Relaxed surfaces of GaMn5 (C2/m)

Miller indices refer to the conventional cell with roughly a = 9.2 Å, b = 4.4 Å, c = 5.3 Å, beta = 125.3°. A slab's termination, or an adsorbate's site, needn't be the most stable one. Unless it was free, the lattice is the bulk crystal's, which may come from another functional.

A (31-2) slab (12 Ga and 60 Mn atoms), relaxed in r2SCAN:
72
Lattice="8.7 0 0 4.3337 9.2553 0 0 0 25.2623" pbc="T T F"
Ga 6.58 1.523 6.988
Ga 4.397 6.151 6.988
Mn 4.451 0.003 7.216
Mn 8.69 0.04 7.242
Mn 2.211 1.495 7.192
Mn 4.436 2.993 7.189
Mn 8.699 3.073 7.162
Mn 2.268 4.631 7.216
Mn 6.507 4.667 7.242
Mn 8.728 6.123 7.192
Mn 10.952 7.621 7.189
Mn 6.516 7.7 7.162
Mn 8.753 1.555 9.348
Mn 2.205 3.046 9.324
Mn 6.532 3.017 9.343
Mn 4.377 4.617 9.321
Mn 6.57 6.183 9.348
Mn 4.348 7.645 9.343
Mn 8.722 7.673 9.324
Mn 10.894 9.245 9.321
Mn 4.354 1.524 9.361
Ga 8.711 4.577 9.403
Mn 10.871 6.151 9.361
Ga 6.528 9.205 9.403
Ga 4.353 3.074 11.54
Mn 2.164 4.592 11.509
Mn 6.54 4.598 11.489
Ga 10.87 7.702 11.54
Mn 4.357 9.226 11.489
Mn 8.681 9.22 11.509
Mn 2.179 1.499 11.575
Mn 6.527 1.482 11.563
Mn 8.704 3.035 11.567
Mn 4.344 6.109 11.563
Mn 8.696 6.127 11.575
Mn 6.521 7.663 11.567
Mn 4.42 1.508 13.695
Ga 8.77 1.47 13.722
Mn 2.245 3.044 13.688
Mn 6.597 3.062 13.699
Ga 6.587 6.097 13.722
Mn 10.937 6.136 13.695
Mn 4.414 7.689 13.699
Mn 8.762 7.672 13.688
Mn 4.4 4.573 13.773
Mn 8.776 4.579 13.754
Mn 6.593 9.207 13.754
Mn 10.917 9.2 13.773
Mn 2.218 1.498 15.938
Mn 6.592 1.526 15.92
Mn 4.371 2.988 15.914
Mn 8.77 3.02 15.902
Ga 2.229 4.594 15.86
Mn 6.564 4.554 15.941
Mn 8.735 6.125 15.938
Mn 4.409 6.154 15.92
Mn 6.587 7.647 15.902
Mn 10.888 7.616 15.914
Mn 4.381 9.181 15.941
Ga 8.746 9.221 15.86
Mn 4.433 4.504 18.02
Mn 8.672 4.54 18.046
Mn 10.95 9.131 18.02
Mn 6.489 9.168 18.046
Mn 4.424 1.471 18.1
Mn 8.688 1.55 18.073
Mn 2.212 3.048 18.07
Mn 10.941 6.098 18.1
Mn 6.505 6.178 18.073
Mn 8.729 7.676 18.07
Ga 6.544 3.02 18.274
Ga 4.36 7.648 18.274

A (30-1) slab (8 Ga and 40 Mn atoms), relaxed in r2SCAN:
48
Lattice="4.3537 0 0 0 13.117 0 0 0 25.1104" pbc="T T F"
Mn 2.177 6.727 7.139
Mn 0 0.023 7.174
Mn 2.177 2.158 7.182
Mn 0 4.375 7.166
Mn 2.177 10.672 7.209
Ga 0 8.775 7.304
Mn 0 2.196 8.64
Mn 2.177 4.415 8.585
Ga 2.177 13.012 8.626
Mn 0 6.562 8.68
Mn 0 10.997 8.738
Mn 2.177 8.669 8.87
Mn 2.177 2.174 10.181
Ga 0 4.372 10.207
Mn 0 0.012 10.261
Mn 2.177 6.447 10.253
Mn 0 8.778 10.272
Mn 2.177 10.907 10.273
Mn 2.177 0.007 11.767
Mn 0 2.207 11.775
Mn 2.177 4.284 11.798
Mn 0 6.579 11.753
Ga 2.177 8.679 11.786
Mn 0 10.917 11.794
Ga 0 0.023 13.324
Mn 0 4.417 13.312
Mn 2.177 6.494 13.335
Mn 0 8.694 13.343
Mn 2.177 10.901 13.317
Mn 2.177 2.122 13.358
Mn 2.177 8.69 14.849
Mn 0 10.912 14.838
Mn 2.177 13.04 14.838
Mn 0 2.254 14.857
Ga 2.177 4.329 14.904
Mn 0 6.527 14.93
Mn 0 0.032 16.24
Mn 2.177 2.14 16.43
Mn 2.177 10.821 16.373
Mn 0 4.286 16.525
Mn 2.177 6.506 16.47
Ga 0 8.807 16.484
Ga 2.177 13.044 17.807
Mn 2.177 4.327 17.945
Mn 0 6.544 17.928
Mn 2.177 8.678 17.936
Mn 0 11.147 17.901
Mn 0 1.975 17.971

A (40-1) slab (10 Ga and 50 Mn atoms), relaxed in r2SCAN:
60
Lattice="4.3537 0 0 0 17.7649 0 0 0 25.6223" pbc="T T F"
Mn 2.177 16.242 7.248
Mn 2.177 9.505 7.498
Mn 0 0.392 7.65
Mn 2.177 2.88 7.942
Mn 0 11.676 7.884
Ga 0 4.782 8.386
Ga 2.177 13.711 8.358
Mn 2.177 6.916 8.535
Mn 0 15.529 8.49
Mn 0 9.107 8.853
Mn 2.177 0.445 9.018
Mn 2.177 11.338 9.344
Mn 0 2.368 9.435
Mn 2.177 4.626 9.888
Mn 0 13.358 9.886
Mn 0 6.748 10.126
Mn 2.177 15.73 10.122
Ga 2.177 8.887 10.456
Ga 0 17.661 10.464
Mn 0 10.894 10.851
Mn 2.177 2.222 10.968
Mn 0 4.321 11.341
Mn 2.177 13.273 11.276
Mn 2.177 6.513 11.699
Mn 0 15.319 11.673
Mn 0 8.544 12.043
Mn 2.177 17.522 12.042
Mn 0 1.866 12.423
Mn 2.177 10.813 12.374
Ga 0 12.838 12.737
Ga 2.177 4.118 12.885
Mn 0 6.143 13.247
Mn 2.177 15.091 13.2
Mn 2.177 8.412 13.578
Mn 0 17.199 13.581
Mn 2.177 1.638 13.95
Mn 0 10.443 13.922
Mn 0 3.684 14.346
Mn 2.177 12.635 14.281
Mn 0 14.734 14.654
Mn 2.177 6.062 14.77
Ga 0 8.069 15.166
Ga 2.177 17.06 15.159
Mn 0 1.226 15.501
Mn 2.177 10.208 15.496
Mn 2.177 3.598 15.737
Mn 0 12.33 15.734
Mn 2.177 14.588 16.188
Mn 0 5.619 16.277
Mn 0 16.511 16.604
Mn 2.177 7.849 16.768
Mn 2.177 1.427 17.133
Mn 0 10.04 17.088
Ga 2.177 12.173 17.236
Ga 0 3.246 17.264
Mn 2.177 5.281 17.738
Mn 0 14.075 17.681
Mn 2.177 16.565 17.973
Mn 0 7.45 18.125
Mn 0 0.714 18.374

A (20-1) slab (6 Ga and 30 Mn atoms), relaxed in r2SCAN with the first 12 atoms held:
36
Lattice="4.3537 0 0 0 9.2613 0 0 0 26.6402" pbc="T T F"
Ga 2.177 1.518 11.491
Ga 0 6.148 11.491
Mn 2.177 4.12 12.185
Mn 0 8.751 12.185
Mn 0 2.005 12.989
Mn 2.177 6.636 12.989
Mn 0 4.592 13.667
Mn 2.177 9.222 13.667
Mn 2.177 2.548 14.345
Mn 0 7.178 14.345
Mn 0 0.433 15.149
Mn 2.177 5.063 15.149
Ga 2.177 4.565 7.325
Ga 0 9.195 7.325
Mn 0 2.592 7.705
Mn 2.177 7.223 7.705
Mn 2.177 0.504 8.586
Mn 0 5.135 8.586
Mn 2.177 3.016 9.337
Mn 0 7.647 9.337
Mn 0 1.037 10
Mn 2.177 5.667 10
Mn 0 3.56 10.763
Mn 2.177 8.191 10.763
Ga 0 3.021 15.871
Ga 2.177 7.652 15.871
Mn 2.177 1.019 16.542
Mn 0 5.65 16.542
Mn 2.177 3.543 17.331
Mn 0 8.174 17.331
Mn 0 1.419 18.123
Mn 2.177 6.049 18.123
Mn 0 4.071 18.662
Mn 2.177 8.702 18.662
Mn 2.177 2.068 19.46
Mn 0 6.698 19.46

A (010) slab (8 Ga and 40 Mn atoms), relaxed in r2SCAN:
48
Lattice="5.3502 0 0 0.0384 7.5322 0 0 0 29.5178" pbc="T T F"
Ga 0 0 7.109
Mn 2.675 0 7.054
Mn 0.855 2.471 7.054
Mn 4.534 5.061 7.054
Mn 3.527 2.57 7.232
Mn 1.861 4.963 7.232
Mn 1.734 1.243 9.238
Mn 0.019 3.766 9.23
Mn 3.655 6.289 9.238
Mn 4.395 1.292 9.321
Mn 0.994 6.24 9.321
Ga 2.694 3.766 9.482
Ga 0 0 11.493
Mn 2.675 0 11.454
Mn 0.979 2.532 11.455
Mn 4.41 5 11.455
Mn 3.675 2.461 11.55
Mn 1.713 5.071 11.55
Mn 1.758 1.249 13.656
Mn 4.435 1.248 13.695
Mn 0.019 3.766 13.656
Ga 2.694 3.766 13.652
Mn 0.954 6.284 13.695
Mn 3.631 6.283 13.656
Mn 3.61 2.518 15.823
Mn 1.779 5.014 15.823
Ga 0 0 15.866
Mn 2.675 0 15.862
Mn 0.936 2.517 15.862
Mn 4.452 5.015 15.862
Mn 4.369 1.305 17.968
Ga 2.694 3.766 18.025
Mn 1.019 6.227 17.968
Mn 1.716 1.234 18.063
Mn 0.019 3.766 18.064
Mn 3.673 6.298 18.063
Ga 0 0 20.036
Mn 3.65 2.474 20.197
Mn 1.739 5.058 20.197
Mn 2.675 0 20.288
Mn 0.961 2.523 20.28
Mn 4.428 5.009 20.28
Mn 4.517 1.197 22.286
Mn 0.872 6.336 22.286
Ga 2.694 3.766 22.408
Mn 1.839 1.295 22.465
Mn 0.019 3.766 22.464
Mn 3.549 6.237 22.465

A (11-1) slab (16 Ga and 80 Mn atoms), relaxed in r2SCAN:
96
Lattice="10.2335 0 0 0.8947 10.154 0 0 0 27.7875" pbc="T T F"
Mn 3.541 1.522 7.289
Mn 8.658 1.522 7.289
Mn 0.829 2.765 7.866
Mn 5.946 2.765 7.866
Mn 1.29 7.708 7.86
Mn 6.407 7.708 7.86
Mn 3.313 3.924 8.323
Mn 8.43 3.924 8.323
Mn 3.692 8.997 8.317
Mn 8.809 8.997 8.317
Ga 0.13 0.02 8.514
Ga 5.247 0.02 8.514
Ga 0.486 5.233 8.64
Ga 5.603 5.233 8.64
Mn 2.874 6.299 9.349
Mn 7.99 6.299 9.349
Mn 2.252 1.181 9.485
Mn 7.369 1.181 9.485
Mn 4.593 2.274 10
Mn 9.71 2.274 10
Mn 5.037 7.473 10.014
Mn 10.153 7.473 10.014
Mn 1.819 3.588 10.495
Mn 6.936 3.588 10.495
Mn 2.278 8.68 10.521
Mn 7.395 8.68 10.521
Mn 4.232 4.701 11.023
Mn 9.349 4.701 11.023
Mn 4.677 9.815 11.039
Mn 9.794 9.815 11.039
Mn 1.387 5.949 11.568
Mn 6.504 5.949 11.568
Mn 0.889 0.856 11.715
Mn 6.006 0.856 11.715
Ga 3.68 7.091 12.228
Ga 8.797 7.091 12.228
Ga 3.229 2.023 12.254
Ga 8.346 2.023 12.254
Mn 0.491 3.204 12.792
Mn 5.608 3.204 12.792
Mn 0.924 8.284 12.775
Mn 6.041 8.284 12.775
Mn 2.806 4.459 13.256
Mn 7.923 4.459 13.256
Mn 3.255 9.505 13.28
Mn 8.372 9.505 13.28
Mn 5.143 5.591 13.847
Mn 10.26 5.591 13.847
Mn 4.651 0.499 13.941
Mn 9.768 0.499 13.941
Mn 1.871 1.631 14.532
Mn 6.988 1.631 14.532
Mn 2.316 6.738 14.508
Mn 7.433 6.738 14.508
Mn 4.186 2.886 14.996
Mn 9.303 2.886 14.996
Mn 4.647 7.959 15.012
Mn 9.764 7.959 15.012
Ga 1.448 4.067 15.533
Ga 6.564 4.067 15.533
Ga 1.892 9.152 15.559
Ga 7.008 9.152 15.559
Mn 3.788 5.234 16.073
Mn 8.904 5.234 16.073
Mn 3.29 0.141 16.22
Mn 8.407 0.141 16.22
Mn 0.894 6.429 16.749
Mn 6.011 6.429 16.749
Mn 0.445 1.389 16.764
Mn 5.561 1.389 16.764
Mn 2.858 2.501 17.292
Mn 7.975 2.501 17.292
Mn 3.294 7.564 17.267
Mn 8.411 7.564 17.267
Mn 5.2 3.816 17.787
Mn 10.317 3.816 17.787
Mn 5.652 8.77 17.774
Mn 10.769 8.77 17.774
Mn 2.425 4.909 18.303
Mn 7.542 4.909 18.303
Mn 2.698 9.945 18.439
Mn 7.815 9.945 18.439
Ga 4.191 0.857 19.147
Ga 9.308 0.857 19.147
Ga 4.547 6.069 19.273
Ga 9.664 6.069 19.273
Mn 1.364 2.166 19.465
Mn 6.481 2.166 19.465
Mn 1.88 7.246 19.47
Mn 6.996 7.246 19.47
Mn 3.848 3.325 19.921
Mn 8.964 3.325 19.921
Mn 4.281 8.536 19.927
Mn 9.398 8.536 19.927
Mn 1.136 4.568 20.499
Mn 6.252 4.568 20.499

A (001) slab (8 Ga and 40 Mn atoms), relaxed in r2SCAN with the first 24 atoms held:
48
Lattice="4.3537 0 0 0 9.2168 0 0 0 29.6589" pbc="T T F"
Mn 2.177 1.508 11.512
Ga 0 3.083 11.545
Mn 0 6.117 11.512
Ga 2.177 7.692 11.545
Mn 0 0.05 11.578
Mn 2.177 4.658 11.578
Mn 2.177 0.017 13.731
Mn 2.177 3.071 13.689
Mn 0 4.625 13.731
Mn 0 7.679 13.689
Mn 0 1.571 13.774
Mn 2.177 6.18 13.774
Ga 2.177 1.558 15.918
Mn 2.177 4.592 15.885
Ga 0 6.167 15.918
Mn 0 9.2 15.885
Mn 0 3.133 15.951
Mn 2.177 7.742 15.951
Mn 2.177 0.046 18.147
Mn 0 1.546 18.061
Mn 2.177 3.1 18.104
Mn 0 4.655 18.147
Mn 2.177 6.154 18.061
Mn 0 7.709 18.104
Ga 2.177 4.605 7.034
Ga 0 9.213 7.034
Mn 2.177 1.485 7.221
Mn 0 3.116 7.186
Mn 0 6.093 7.221
Mn 2.177 7.724 7.186
Mn 0 1.539 9.32
Mn 2.177 6.147 9.32
Mn 2.177 3.093 9.354
Mn 0 4.603 9.371
Mn 0 7.702 9.354
Mn 2.177 9.211 9.371
Ga 0 0.04 20.269
Mn 2.177 1.619 20.346
Mn 0 3.055 20.305
Ga 2.177 4.648 20.269
Mn 0 6.227 20.346
Mn 2.177 7.664 20.305
Mn 2.177 0.022 22.415
Mn 0 4.63 22.415
Mn 0 1.558 22.495
Mn 2.177 3.122 22.501
Mn 2.177 6.166 22.495
Mn 0 7.73 22.501

A (100) slab (4 Ga and 20 Mn atoms, net moment 0.4 μB), relaxed in r2SCAN with the first 8 atoms held:
24
Lattice="4.3537 0 0 0 5.3502 0 0 0 28.0986" pbc="T T F"
Mn 0 1.76 12.174
Mn 0 4.439 12.152
Mn 2.177 0.973 13.404
Mn 2.177 3.644 13.426
Ga 0 0.038 14.672
Mn 0 2.714 14.672
Mn 2.177 1.783 15.918
Mn 2.177 4.454 15.94
Mn 0 2.498 7.221
Ga 0 5.147 7.392
Mn 2.177 1.27 8.157
Mn 2.177 3.993 8.362
Mn 0 1.044 9.734
Mn 0 3.66 9.714
Ga 2.177 2.572 10.794
Mn 2.177 5.273 10.828
Mn 0 3.678 17.202
Mn 0 0.99 17.271
Ga 2.177 2.66 18.379
Mn 2.177 5.349 18.446
Mn 0 1.913 19.798
Mn 0 4.603 19.785
Mn 2.177 0.919 20.89
Mn 2.177 3.581 20.861

A (011) slab (10 Ga and 50 Mn atoms), relaxed in r2SCAN:
60
Lattice="6.8978 0 0 2.7777 8.2446 0 0 0 28.2233" pbc="T T F"
Mn 8.232 4.265 7.134
Mn 2.829 1.229 7.196
Mn 5.519 2.757 7.191
Mn 4.306 5.531 7.193
Mn 9.6 8.209 7.187
Ga 6.93 6.881 7.271
Mn 3.408 3.429 8.526
Ga 0.727 2.09 8.645
Mn 4.865 0.712 8.733
Mn 2.155 6.177 8.701
Mn 6.287 4.782 8.77
Mn 4.792 7.556 8.759
Mn 2.775 1.402 10.248
Mn 5.481 2.782 10.213
Mn 0.032 0.008 10.275
Mn 1.504 4.12 10.284
Ga 4.16 5.419 10.257
Mn 6.938 6.891 10.254
Ga 4.856 0.72 11.812
Mn 7.576 2.085 11.763
Mn 6.262 4.805 11.778
Mn 2.104 6.219 11.777
Mn 4.901 7.546 11.788
Mn 3.54 3.391 11.874
Mn 0.049 0.012 13.339
Mn 2.744 1.385 13.311
Ga 1.425 4.133 13.337
Mn 4.179 5.5 13.324
Mn 6.985 6.845 13.334
Mn 5.618 2.761 13.395
Mn 4.829 0.68 14.828
Mn 0.806 2.056 14.912
Mn 3.501 3.429 14.884
Mn 6.24 4.841 14.889
Mn 2.149 6.186 14.899
Ga 4.902 7.552 14.886
Mn 6.907 0.051 16.349
Ga 5.592 2.721 16.41
Mn 1.426 4.14 16.435
Mn 4.224 5.466 16.446
Mn 6.962 6.881 16.445
Mn 2.87 1.356 16.46
Mn 3.518 3.433 17.947
Mn 4.823 7.566 17.939
Mn 4.966 0.66 18.01
Mn 0.774 2.039 17.975
Mn 6.287 4.795 17.97
Ga 2.166 6.266 17.966
Mn 5.583 2.729 19.491
Mn 1.535 4.129 19.464
Mn 4.172 5.509 19.523
Mn 6.938 6.905 19.454
Ga 2.823 1.352 19.579
Mn 0.141 0.012 19.696
Mn 4.929 0.685 21.033
Mn 7.619 2.21 21.028
Mn 3.626 3.478 21.037
Ga 6.295 4.805 20.952
Mn 8.919 6.155 21.031
Mn 4.991 7.422 21.09

A (111) slab (12 Ga and 60 Mn atoms), relaxed in r2SCAN:
72
Lattice="6.8978 0 0 5.5256 10.1005 0 0 0 29.3894" pbc="T T F"
Mn 4.945 1.182 7.319
Mn 7.468 2.421 7.681
Mn 6.897 7.551 7.652
Mn 3.505 3.734 8.006
Mn 9.673 8.833 8.024
Ga 5.594 9.936 8.22
Ga 6.217 5.047 8.458
Mn 2.703 1.267 8.695
Mn 8.944 6.343 8.839
Mn 4.783 7.528 9.178
Mn 5.516 2.708 9.328
Mn 8.317 3.898 9.643
Mn 7.638 8.985 9.641
Mn 4.835 0.261 10.071
Mn 4.101 5.209 10.104
Mn 7.618 1.423 10.478
Mn 6.937 6.584 10.538
Ga 3.429 2.757 10.931
Ga 9.684 7.884 10.935
Mn 6.221 4.163 11.348
Mn 5.489 9.112 11.252
Mn 2.83 0.328 11.773
Mn 9.002 5.396 11.755
Mn 5.549 1.696 12.173
Mn 4.848 6.71 12.189
Mn 8.258 3 12.576
Mn 7.577 8.081 12.588
Mn 4.182 4.283 13.031
Mn 10.433 9.336 13.045
Ga 0.708 0.523 13.398
Ga 6.935 5.62 13.455
Mn 9.648 6.913 13.819
Mn 3.463 1.872 13.85
Mn 6.261 3.147 14.286
Mn 5.599 8.182 14.296
Mn 8.999 4.464 14.696
Mn 8.321 9.537 14.692
Mn 5.532 0.753 15.104
Mn 4.822 5.82 15.094
Mn 1.433 2.03 15.539
Mn 7.672 7.088 15.569
Ga 10.384 8.382 15.934
Ga 4.188 3.378 15.991
Mn 6.887 4.666 16.343
Mn 6.24 9.719 16.357
Mn 3.535 0.901 16.813
Mn 9.742 5.92 16.801
Mn 6.245 2.206 17.216
Mn 5.574 7.292 17.2
Mn 2.066 3.573 17.616
Mn 8.316 8.606 17.634
Mn 11.099 9.839 18.041
Mn 4.933 4.89 18.137
Ga 1.466 1.144 18.459
Ga 7.635 6.117 18.455
Mn 4.176 2.478 18.911
Mn 10.382 7.417 18.85
Mn 6.958 3.64 19.319
Mn 6.321 8.793 19.287
Mn 3.477 0.003 19.745
Mn 2.784 5.018 19.747
Mn 6.277 1.191 20.063
Mn 5.638 6.473 20.211
Mn 8.376 7.659 20.55
Mn 2.193 2.636 20.694
Ga 11.102 8.954 20.93
Ga 4.826 4.066 21.17
Mn 1.394 0.169 21.382
Mn 7.646 5.169 21.365
Mn 4.324 1.48 21.708
Mn 10.422 6.45 21.738
Mn 6.848 2.719 22.07

A (11-2) slab (14 Ga and 70 Mn atoms), relaxed in r2SCAN:
84
Lattice="8.7 0 0 -4.381 9.2331 0 0 0 28.7678" pbc="T T F"
Mn 2.253 0.29 7.236
Mn 4.412 4.906 7.236
Mn 6.43 0.335 7.304
Mn -0.11 4.952 7.304
Mn 2.179 3.033 7.827
Mn 4.338 7.649 7.827
Ga 6.527 3.113 7.932
Ga -0.014 7.73 7.932
Mn -0.003 1.089 8.327
Mn 2.157 5.706 8.327
Mn 4.325 1.166 8.515
Mn -2.215 5.783 8.515
Mn 0.053 3.458 9.387
Mn 4.316 3.523 9.418
Mn -2.225 8.14 9.418
Mn 2.212 8.074 9.387
Ga 2.129 1.538 10.043
Mn 6.555 1.496 10.036
Mn 0.015 6.113 10.036
Ga 4.289 6.154 10.043
Mn 6.54 4.119 10.661
Mn 2.185 4.181 10.668
Mn 0 8.736 10.661
Mn 4.345 8.797 10.668
Mn 4.379 1.967 11.538
Mn -2.161 6.583 11.538
Mn -0.021 1.984 11.576
Mn 2.138 6.601 11.576
Ga 0.009 4.592 12.212
Mn 4.362 4.589 12.191
Mn -2.179 9.205 12.191
Ga 2.169 9.208 12.212
Mn 2.187 2.587 12.858
Mn 6.54 2.595 12.872
Mn 0 7.211 12.872
Mn 4.346 7.204 12.858
Mn 0.037 0.449 13.724
Mn 4.362 0.438 13.717
Mn -2.179 5.054 13.717
Mn 2.197 5.066 13.724
Mn 0.016 3.055 14.384
Ga 4.366 3.055 14.384
Ga -2.174 7.672 14.384
Mn 2.176 7.672 14.384
Mn 6.536 1.044 15.044
Mn -0.005 5.661 15.044
Mn 2.211 1.056 15.051
Mn 4.371 5.672 15.051
Mn 2.192 3.515 15.895
Mn 6.546 3.523 15.91
Mn 0.005 8.139 15.91
Mn 4.352 8.132 15.895
Ga 0.023 1.518 16.556
Mn 4.371 1.521 16.576
Mn -2.17 6.138 16.576
Ga 2.183 6.135 16.556
Mn 0.054 4.126 17.192
Mn 4.353 4.143 17.23
Mn 2.213 8.742 17.192
Mn -2.187 8.76 17.23
Mn 6.547 1.929 18.1
Mn 2.192 1.991 18.107
Mn 0.007 6.546 18.1
Mn 4.352 6.607 18.107
Ga -2.097 4.572 18.725
Mn 2.178 4.614 18.732
Mn -4.363 9.23 18.732
Ga 0.063 9.189 18.725
Mn 4.417 2.587 19.35
Mn -2.124 7.203 19.35
Mn -0.02 2.652 19.381
Mn 2.139 7.269 19.381
Mn 2.248 0.327 20.253
Mn 4.407 4.944 20.253
Mn 6.576 0.404 20.441
Mn 0.036 5.021 20.441
Ga 2.206 2.997 20.836
Ga 4.365 7.613 20.836
Mn 6.554 3.077 20.94
Mn 0.013 7.694 20.94
Mn 0.143 1.158 21.463
Mn 4.32 1.204 21.532
Mn -2.22 5.82 21.532
Mn 2.303 5.775 21.463

A (10-1) slab (6 Ga and 30 Mn atoms), relaxed in r2SCAN:
36
Lattice="4.3537 0 0 0 7.5323 0 0 0 29.5375" pbc="T T F"
Mn 0 2.866 7.335
Mn 2.177 6.639 7.285
Ga 2.177 4.143 7.789
Mn 0 0.331 8.31
Mn 2.177 1.659 8.72
Mn 0 5.29 8.909
Mn 2.177 6.64 9.82
Mn 0 2.629 9.946
Mn 2.177 4.024 10.507
Ga 0 0.081 10.979
Mn 2.177 1.519 11.513
Mn 0 5.011 11.669
Mn 2.177 6.492 12.458
Mn 0 2.49 12.621
Ga 2.177 3.909 13.206
Mn 0 7.506 13.642
Mn 2.177 1.338 14.216
Mn 0 4.926 14.394
Mn 2.177 6.277 15.143
Mn 0 2.333 15.322
Mn 2.177 3.697 15.895
Ga 0 7.293 16.332
Mn 2.177 1.18 16.916
Mn 0 4.711 17.079
Mn 2.177 6.192 17.869
Mn 0 2.151 18.024
Ga 2.177 3.589 18.559
Mn 0 7.179 19.031
Mn 2.177 1.042 19.592
Mn 0 4.563 19.718
Mn 2.177 5.913 20.629
Mn 0 2.011 20.817
Mn 2.177 3.34 21.227
Ga 0 7.06 21.749
Mn 2.177 0.804 22.203
Mn 0 4.563 22.252

A (31-1) slab (10 Ga and 50 Mn atoms), relaxed in r2SCAN with the first 24 atoms held:
60
Lattice="6.8978 0 0 1.4317 10.1329 0 0 0 25.6224" pbc="T T F"
Ga 4.836 1.71 10.92
Mn 2.737 3.388 10.889
Ga 5.552 6.777 10.92
Mn 3.453 8.454 10.889
Mn 0.037 0.033 10.952
Mn 0.753 5.099 10.952
Mn 2.109 1.177 12.19
Mn 6.911 2.84 12.175
Mn 4.815 4.502 12.16
Mn 2.825 6.244 12.19
Mn 7.627 7.906 12.175
Mn 5.531 9.568 12.16
Mn 6.171 0.58 13.399
Ga 2.088 3.969 13.43
Mn 6.887 5.646 13.399
Ga 2.804 9.035 13.43
Mn 4.187 2.291 13.462
Mn 4.903 7.358 13.462
Mn 3.447 0.032 14.685
Mn 1.351 1.694 14.671
Mn 6.259 3.436 14.7
Mn 4.163 5.098 14.685
Mn 2.067 6.761 14.671
Mn 6.975 8.502 14.7
Mn 3.438 0.008 7.268
Mn 1.403 1.716 7.347
Mn 6.223 3.381 7.299
Mn 4.154 5.075 7.268
Mn 2.119 6.783 7.347
Mn 6.939 8.447 7.299
Ga 1.541 4.398 8.202
Ga 2.257 9.464 8.202
Mn 5.636 1.01 8.351
Mn 3.631 2.729 8.398
Mn 6.352 6.076 8.351
Mn 4.347 7.795 8.398
Mn 2.717 0.583 9.699
Mn 0.626 2.296 9.721
Mn 5.527 4.016 9.741
Mn 3.433 5.65 9.699
Mn 1.342 7.363 9.721
Mn 6.243 9.082 9.741
Mn 3.458 2.803 15.783
Mn 4.174 7.87 15.783
Ga 5.565 1.118 15.881
Mn 1.493 4.531 15.942
Ga 6.281 6.184 15.881
Mn 2.209 9.598 15.942
Mn 0.578 2.33 17.25
Mn 1.293 7.396 17.25
Mn 2.685 0.774 17.283
Mn 5.392 4.075 17.29
Mn 3.401 5.841 17.283
Mn 6.108 9.141 17.29
Ga 2.796 3.44 18.218
Ga 3.512 8.507 18.218
Mn 4.873 1.757 18.354
Mn 0.727 5.033 18.386
Mn 5.589 6.823 18.354
Mn 1.443 10.099 18.386
